Relaxed surfaces of SnGeO3 (R-3)

Miller indices refer to the conventional cell with roughly a = 5.0 Å, c = 21.6 Å. A slab's termination, or an adsorbate's site, needn't be the most stable one. Unless it was free, the lattice is the bulk crystal's, which may come from another functional.

A (0001) slab (4 Ge, 12 O and 4 Sn atoms), relaxed in r2SCAN:
20
Lattice="4.9366 0 0 -2.4683 4.2752 0 0 0 25.9963" pbc="T T F"
Sn 0 0 7.141
O 1.796 0 8.3
O -0.898 1.555 8.3
O 1.57 2.72 8.3
Ge 2.468 1.425 9.34
Ge 0 2.85 9.342
O 3.141 0.001 10.383
O 0.899 1.555 10.383
O 3.365 2.72 10.383
Sn 0 0 11.541
Sn 0 2.85 14.455
O 1.571 0.13 15.614
O 4.038 1.295 15.614
O 1.796 2.849 15.614
Ge 0 0 16.654
Ge 2.468 1.425 16.656
O 3.366 0.13 17.696
O 0.898 1.295 17.696
O 3.141 2.85 17.696
Sn 0 2.85 18.855
